Relaxed crystal structures

Li4NH (I41/a), relaxed in PBE:
{"group": "I4_1/a", "origin": 2, "cell": {"a": 4.847, "c": 9.888}, "sites": [["Li", "16f", 0.1897, 0.0441, 0.2841], ["N", "4a", 0, 0.25, 0.125], ["H", "4b", 0, 0.25, 0.625]]}

LiH (F-43m), relaxed in PBE:
{"group": "F-43m", "cell": {"a": 4.288}, "sites": [["Li", "4a", 0, 0, 0], ["H", "4c", 0.25, 0.25, 0.25]]}

Li2NH (Pnma), relaxed in PBE:
{"group": "Pnma", "cell": {"a": 7.758, "b": 3.6, "c": 4.882}, "sites": [["N", "4c", 0.1477, 0.25, 0.2145], ["H", "4c", 0.0776, 0.25, 0.3953], ["Li", "4c", 0.3982, 0.25, 0.4616], ["Li", "4c", 0.2975, 0.25, -0.0901]]}

LiH (P42/mnm), relaxed in PBE:
{"group": "P4_2/mnm", "cell": {"a": 5.125, "c": 3.099}, "sites": [["Li", "4f", 0.3175, 0.3175, 0], ["H", "4g", 0.3165, -0.3165, 0]]}

LiH (P63/mmc), relaxed in PBE:
{"group": "P6_3/mmc", "cell": {"a": 3.254, "c": 4.072}, "sites": [["Li", "2c", "1/3", "2/3", 0.25], ["H", "2d", "1/3", "2/3", 0.75]]}

LiH (R3m), relaxed in PBE:
{"group": "R3m", "cell": {"a": 3.081, "c": 35.607}, "sites": [["Li", "3a", 0, 0, 0], ["Li", "3a", 0, 0, 0.4683], ["Li", "3a", 0, 0, 0.6005], ["Li", "3a", 0, 0, 0.7333], ["Li", "3a", 0, 0, 0.8677], ["H", "3a", 0, 0, 0.0521], ["H", "3a", 0, 0, 0.5204], ["H", "3a", 0, 0, 0.6527], ["H", "3a", 0, 0, 0.7867], ["H", "3a", 0, 0, 0.9199]]}

Li6NH3 (Pm-3n), relaxed in PBE:
{"group": "Pm-3n", "cell": {"a": 6.216}, "sites": [["N", "2a", 0, 0, 0], ["Li", "12f", 0.3016, 0, 0], ["H", "6c", 0.25, 0, 0.5]]}

Li6NH3 (R-3), relaxed in PBE:
{"group": "R-3", "cell": {"a": 8.422, "c": 10.643}, "sites": [["Li", "18f", 0.0209, 0.182, 0.3854], ["Li", "18f", 0.0451, 0.203, 0.9014], ["N", "3a", 0, 0, 0], ["N", "3b", 0, 0, 0.5], ["H", "18f", 0.0307, 0.2552, 0.7258]]}

Li6NH3 (C2/c), relaxed in PBE:
{"group": "C2/c", "cell": {"a": 8.227, "b": 9.032, "c": 5.755, "beta": 98.35}, "sites": [["Li", "8f", 0.1023, 0.1062, 0.0984], ["Li", "8f", 0.1365, 0.4263, 0.0549], ["Li", "8f", 0.1593, 0.2568, 0.6792], ["N", "4c", 0.25, 0.25, 0], ["H", "4e", 0, 0.5211, 0.25], ["H", "8f", 0.1436, 0.0972, 0.4515]]}

Li5N2H2(NH2) (P1), relaxed in PBE:
{"group": "P1", "cell": {"a": 3.613, "b": 3.462, "c": 8.335, "alpha": 104.12, "beta": 102.34, "gamma": 94.3}, "sites": [["N", "1a", 0, 0, 0], ["N", "1a", 0.6804, 0.692, 0.3033], ["N", "1a", 0.2909, 0.3203, 0.6787], ["Li", "1a", 0.5904, 0.0861, 0.1408], ["Li", "1a", 0.0615, 0.6184, 0.1474], ["Li", "1a", 0.0635, 0.7317, 0.557], ["Li", "1a", 0.8793, 0.4266, 0.7979], ["Li", "1a", 0.4442, 0.8984, 0.8306], ["H", "1a", 0.7618, 0.9777, 0.3845], ["H", "1a", 0.4879, 0.5681, 0.3579], ["H", "1a", 0.4204, 0.2517, 0.5773], ["H", "1a", 0.1634, 0.2204, -0.0289]]}

LiH (I-43d), relaxed in PBE:
{"group": "I-43d", "cell": {"a": 6.152}, "sites": [["Li", "12a", 0.375, 0, 0.25], ["H", "12b", 0.875, 0, 0.25]]}
